Relaxed structures from a DFT study of amorphous Ti54C36N10; melt-quenched

They can include metastable forms, forms that only their symmetry keeps from distorting, and reference structures, such as a clean host or a free molecule. Many lattices were held, and may come from another functional. Learned potentials proposed many of the starting structures, and made any amorphous part.

A cell of the glass (50 C, 14 N and 76 Ti atoms), relaxed in PBEsol with its volume free:
140
Lattice="11.6924 0 0 0 11.6924 0 0 0 11.6924" pbc="T T T"
N 1.944 1.868 0.006
Ti 10.137 6.793 0.095
C 7.356 1.277 0.215
Ti 1.278 5.571 0.232
Ti 9.557 2.024 0.316
Ti 10.99 10.017 0.349
Ti 8.309 11.124 0.439
C 1.334 10.616 0.464
C 10.246 0.173 0.722
C 8.645 3.856 0.684
Ti 3.391 10.399 0.663
N 5.857 4.63 0.79
Ti 3.152 7.632 0.933
Ti 7.565 5.586 1.007
Ti 0.482 0.824 1.14
N 11.46 2.625 1.099
Ti 3.638 1.346 1.2
Ti 10.71 4.318 1.343
Ti 0.433 8.035 1.457
C 4.989 11.53 1.519
Ti 1.786 3.338 1.596
C 8.646 7.336 1.552
C 2.958 5.501 1.707
C 11.406 6.206 1.668
C 7.288 7.807 1.741
Ti 6.246 9.666 1.655
N 4.23 8.928 1.895
Ti 6.571 0.904 2.176
Ti 4.811 3.729 2.293
C 11.001 9.521 2.377
Ti 9.005 9.052 2.533
C 7.848 10.903 2.481
Ti 8.168 3.27 2.64
Ti 1.274 10.236 2.584
C 3.306 2.441 2.84
Ti 10.093 11.424 2.87
Ti 1.252 5.998 2.963
Ti 9.807 6.331 2.969
C 1.668 8.057 3.149
C 0.287 0.468 3.218
N 0.726 4.107 3.316
C 8.092 5.162 3.267
Ti 4.324 10.378 3.27
N 6.341 2.648 3.446
Ti 2.22 0.956 3.641
Ti 3.874 6.365 3.611
Ti 11.384 2.47 3.721
Ti 6.461 7.621 3.801
C 9.265 2.325 4.118
Ti 2.487 3.703 4.236
C 4.357 4.422 4.205
C 2.506 10.683 4.194
C 7.963 6.116 4.316
Ti 11.4 8.369 4.266
Ti 6.381 4.608 4.351
C 5.692 9.549 4.515
C 9.605 9.66 4.542
Ti 7.712 10.56 4.53
Ti 4.617 2.367 4.928
C 10.661 6.401 4.885
Ti 7.438 2.064 5.034
Ti 2.352 8.829 4.978
Ti 9.332 4.425 5.071
Ti 8.847 7.797 5.085
C 5.409 6.474 5.162
Ti 0.509 11.264 5.253
Ti 0.428 5.011 5.452
C 6.588 9.102 5.492
N 11.167 3.356 5.772
Ti 3.395 11.271 5.918
Ti 9.892 1.891 6.116
C 7.413 3.888 6.057
Ti 4.126 5.243 6.137
C 0.59 9.043 6.059
Ti 1.196 2.254 6.226
C 10.474 0.018 6.437
C 3.064 3.192 6.35
Ti 7.139 6.011 6.408
Ti 4.824 8.157 6.358
Ti 10.316 9.763 6.544
N 4.701 0.66 6.804
N 3.414 9.526 6.782
C 1.704 0.235 6.861
Ti 10.474 6.534 6.997
N 8.668 7.357 7.005
C 4.267 3.279 7.134
Ti 1.911 7.127 7.167
Ti 7.433 8.843 7.278
C 0.618 5.518 7.479
Ti 8.681 0.161 7.596
Ti 6.054 1.744 7.64
Ti 1.571 9.935 7.654
C 3.745 6.354 7.836
Ti 3.117 1.491 7.913
Ti 11.152 3.713 7.912
Ti 8.148 3.843 7.969
Ti 0.071 0.694 8.074
Ti 2.278 4.308 8.109
C 8.984 9.93 8.105
Ti 4.914 10.852 8.289
C 6.884 5.518 8.415
C 9.787 5.175 8.53
C 9.738 1.77 8.559
C 1.22 2.487 8.597
C 5.838 8.952 8.622
Ti 5.26 4.245 8.663
N 1.803 8.181 8.749
C 6.67 0.187 8.825
Ti 5.497 6.934 8.938
Ti 8.49 6.631 8.961
N 6.713 3.002 9.315
C 0.238 10.682 9.349
Ti 0.009 6.23 9.444
Ti 10.462 9.082 9.414
Ti 7.548 10.199 9.576
C 3.765 0.543 9.761
Ti 7.895 1.525 9.821
C 3.619 4.557 9.784
Ti 2.819 6.738 9.762
C 9.993 2.34 9.88
Ti 10.181 0.047 10.177
C 3.75 10.838 10.197
Ti 1.715 0.227 10.441
C 2.36 4.665 10.403
Ti 1.604 9.262 10.4
Ti 3.274 2.593 10.455
Ti 9.348 4.467 10.496
Ti 4.912 9.104 10.522
Ti 0.391 3.053 10.653
N 9.279 9.853 10.802
N 8.299 6.269 10.908
C 4.492 7.155 10.904
C 11.663 8.07 10.99
Ti 5.653 0.139 11.107
C 11.168 4.99 11.079
C 1.338 7.456 11.262
C 6.59 9.948 11.388
Ti 6.614 3.149 11.472
Ti 7.897 8.282 11.481
Ti 4.22 5.234 11.686

A cell of the glass (50 C, 14 N and 76 Ti atoms), relaxed in PBEsol with its volume free:
140
Lattice="11.597 0 0 0 11.597 0 0 0 11.597" pbc="T T T"
Ti 0.351 2.74 0.027
N 5.67 0.923 0.13
Ti 8.314 6.402 0.101
Ti 3.865 6.436 0.224
Ti 8.196 9.599 0.168
C 1.772 6.078 0.297
C 2.913 10.87 0.325
Ti 7.829 1.342 0.418
N 6.26 6.387 0.411
Ti 11 9.201 0.395
C 10.056 2.043 0.683
Ti 11.264 5.678 0.751
C 2.993 2.557 0.881
Ti 4.075 9.246 1.023
C 6.182 9.488 1.02
Ti 5.265 2.375 1.301
C 1.786 2.04 1.422
Ti 6.799 4.56 1.403
Ti 1.954 4.392 1.521
Ti 9.896 0.037 1.629
C 0.166 10.913 1.628
C 9.157 5.117 1.701
C 9.455 9.481 1.878
Ti 1.794 7.341 1.993
Ti 5.682 11.352 2.023
C 3.924 7.39 2.12
C 7.247 2.435 2.208
Ti 9.504 7.443 2.161
Ti 9.231 3.025 2.316
Ti 6.051 7.278 2.299
Ti 2.109 10.819 2.357
C 4.052 10.41 2.723
N 4.759 1.46 2.937
Ti 0.365 1.84 2.916
Ti 3.85 5.4 2.916
C 1.339 5.66 3.042
Ti 11.319 9.351 2.952
Ti 3.094 2.295 3.116
C 5.978 5.277 3.148
Ti 7.855 9.646 3.207
C 10.005 1.301 3.362
C 1.698 8.887 3.35
C 7.991 7.538 3.511
Ti 11.033 4.967 3.624
Ti 7.944 5.523 3.72
Ti 3.732 8.733 3.735
Ti 5.943 3.123 3.808
C 1.9 0.57 3.942
Ti 8.013 0.974 3.868
C 6.307 11.316 3.958
N 4.075 3.803 4.346
Ti 4.034 0.118 4.434
C 0.321 3.263 4.562
Ti 2.142 4.407 4.652
Ti 1.024 7.194 4.673
Ti 10.59 11.513 4.807
N 2.944 6.318 4.949
C 5.317 8.013 4.934
N 11.116 9.494 4.854
C 6.217 0.744 4.959
Ti 1.573 10.129 4.997
Ti 9.963 2.627 5.054
Ti 5.011 5.844 5.097
Ti 9.68 8.127 5.123
N 7.995 9.531 5.205
C 10.763 6.159 5.311
Ti 7.145 7.702 5.415
N 3.592 9.985 5.446
Ti 1.512 1.593 5.646
Ti 5.902 10.128 5.61
C 7.119 5.626 5.687
C 8.976 0.769 5.834
Ti 4.181 2.847 6.093
Ti 9.059 5.253 6.198
Ti 3.668 8.125 6.318
Ti 0.148 4.273 6.385
C 3.38 1.092 6.51
C 1.35 8.046 6.496
C 0.623 11.568 6.538
Ti 7.134 1.355 6.618
C 2.363 3.742 6.836
Ti 11.321 9.72 6.832
Ti 2.294 5.967 6.91
Ti 8.616 10.29 6.881
C 9.937 3.471 7.178
C 4.333 6.081 7.204
Ti 2.808 10.839 7.153
Ti 10.388 1.093 7.303
Ti 11.152 6.922 7.291
C 9.683 8.409 7.357
Ti 6.287 5.928 7.522
C 6.761 11.128 7.547
C 5.76 2.931 7.623
C 10.184 4.767 7.891
C 1.655 4.182 8.047
C 3.724 9.083 8.138
Ti 4.557 0.911 8.252
Ti 4.052 4.268 8.339
Ti 1.671 8.465 8.398
Ti 5.834 9.383 8.36
Ti 2.23 2.08 8.468
C 6.246 3.978 8.483
C 10.143 11.02 8.491
Ti 8.342 3.772 8.718
C 6.26 0.055 8.814
Ti 0.687 11.338 8.846
N 2.785 0.186 9.03
Ti 11.366 3.337 8.952
Ti 4.103 7.156 9.02
Ti 8.114 7.866 9.026
N 6.141 7.181 9.092
C 0.469 7.018 9.187
Ti 10.614 9.059 9.277
Ti 8.182 11.232 9.425
C 3.976 2.466 9.55
Ti 10.249 5.92 9.692
C 0.549 1.542 9.915
Ti 1.569 5.341 9.912
C 7.214 9.467 9.937
Ti 6.126 2.269 9.988
N 3.917 5.397 10.018
Ti 3.215 10.045 9.952
C 8.269 2.178 10.076
N 8.312 5.25 10.117
Ti 6.183 5.256 10.229
C 0.882 9.772 10.212
Ti 10.137 1.085 10.393
C 11.278 4.461 10.678
C 9.462 7.996 10.737
Ti 5.836 10.849 10.756
Ti 1.525 7.891 10.933
C 3.741 8.17 10.873
Ti 3.573 1.014 10.996
Ti 5.947 8.089 10.953
Ti 3.841 3.762 11.065
Ti 9.306 3.759 11.272
N 9.062 11.287 11.306
N 5.786 3.712 11.478
C 10.353 7.224 11.535
Ti 1.039 11.517 11.539

A cell of the glass (50 C, 14 N and 76 Ti atoms), relaxed in PBEsol with its volume free:
140
Lattice="11.572 0 0 0 11.572 0 0 0 11.572" pbc="T T T"
Ti 4.448 9.438 0.011
Ti 8.278 10.8 0.015
C 11.151 2.029 0.247
N 2.604 2.231 0.303
Ti 2.504 4.41 0.268
N 5.74 2.539 0.429
Ti 11.215 11.483 0.541
C 9.828 1.675 0.629
Ti 10.136 7.442 0.59
Ti 7.731 2.04 0.799
Ti 10.588 4.024 0.758
C 10.087 9.72 0.868
N 4.37 11.403 0.887
C 8.032 7.078 1.044
N 0.698 7.543 1.051
Ti 4.307 1.768 1.433
C 8.391 4.052 1.45
Ti 2.796 7.214 1.447
C 1.39 10.799 1.422
C 4.246 5.679 1.617
N 7.471 0.3 1.694
Ti 1.151 2.196 1.68
Ti 6.061 10.285 1.715
Ti 5.978 7.227 1.85
C 0.801 4.225 1.881
C 4.466 8.727 2.08
Ti 8.554 8.827 2.119
C 10.08 10.561 2.145
Ti 5.752 4.361 2.178
Ti 0.293 6.2 2.419
Ti 11.532 8.983 2.378
Ti 3.233 10.519 2.438
C 9.114 3.42 2.511
Ti 9.749 1.174 2.622
Ti 8.521 5.704 2.669
Ti 2.589 4.435 3.037
C 10.008 7.372 3.084
N 2.146 6.487 3.338
Ti 0.62 11.334 3.314
C 0.1 1.677 3.468
C 6.513 6.149 3.492
Ti 7.013 0.196 3.588
Ti 11.191 3.634 3.694
C 7.232 9.638 3.689
Ti 4.237 6.388 3.786
C 10.289 6.245 4.049
C 4.543 4.392 4.062
Ti 5.087 9.142 4.083
Ti 9.345 10.355 4.217
Ti 5.099 2.509 4.269
C 2.562 11.413 4.274
C 8.755 0.81 4.405
Ti 8.023 7.625 4.437
C 0.293 9.565 4.353
Ti 8.472 2.877 4.484
Ti 2.131 8.289 4.48
Ti 1.987 1.863 4.643
C 3.216 10.153 4.647
C 1.508 3.89 4.821
Ti 0.945 5.817 4.923
Ti 6.502 4.818 5.111
C 11.204 10.584 5.143
Ti 10.84 8.02 5.187
C 4.032 7.768 5.341
Ti 4.305 0.249 5.412
Ti 10.676 1.101 5.383
C 6.635 2.727 5.572
C 10.234 3.26 5.582
C 8.965 8.956 5.745
Ti 3.323 4.222 5.78
Ti 9.506 5.264 5.787
C 3.8 2.252 5.85
N 7.709 6.212 6.01
Ti 5.891 7.175 6.009
Ti 6.99 9.822 6.087
Ti 1.464 10.857 6.062
C 1.031 7.42 6.181
Ti 7.662 0.896 6.275
C 0.952 1.367 6.419
C 7.45 3.053 6.712
Ti 0.418 3.415 6.696
Ti 4.134 9.383 6.721
Ti 2.927 6.881 6.848
C 5.375 5.283 6.904
Ti 10.162 10.178 6.995
N 3.362 11.268 7.143
C 9.636 0.6 7.243
Ti 8.407 7.683 7.189
Ti 5.282 3.087 7.26
Ti 9.435 2.67 7.443
Ti 2.656 1.573 7.465
Ti 0.039 6.108 7.493
N 6.215 8.425 7.483
C 4.171 5.151 7.614
C 6.803 11.293 7.758
C 9.555 5.935 7.906
C 2.809 8.56 7.981
Ti 7.647 4.953 8.102
Ti 0.753 8.384 8.114
C 0.41 10.341 8.072
Ti 4.993 0.36 8.173
Ti 11.568 0.783 8.185
Ti 5.491 6.781 8.606
C 9.147 9.189 8.587
C 11.056 2.648 8.728
Ti 7.235 2.007 8.763
Ti 2.394 10.546 8.778
Ti 8.504 11.238 8.818
C 0.802 4.979 8.997
Ti 2.875 4.984 9.114
Ti 6.201 9.603 9.148
N 5.366 2.013 9.263
C 2.162 0.962 9.4
C 8.444 3.539 9.427
Ti 10.333 4.532 9.367
Ti 9.674 7.284 9.498
C 8.434 9.276 9.819
Ti 3.101 7.929 9.86
Ti 10.63 9.955 9.922
C 6.679 5.798 9.961
Ti 3.658 2.378 10.124
C 11.502 8.164 10.094
Ti 9.659 1.9 10.205
C 5.094 7.994 10.243
Ti 0.894 2.389 10.301
Ti 6.034 3.733 10.326
C 1.006 4.393 10.268
C 7.818 0.907 10.47
N 4.138 4.241 10.553
N 2.747 9.805 10.579
Ti 0.659 6.396 10.813
Ti 5.807 0.526 10.886
C 10.145 5.738 10.995
N 2.713 6.332 10.986
Ti 7.11 8.072 11.057
Ti 4.772 6.035 11.157
N 6.365 10.114 11.255
Ti 2.599 0.09 11.399
Ti 8.157 5.319 11.41
Ti 1.154 9.174 11.523
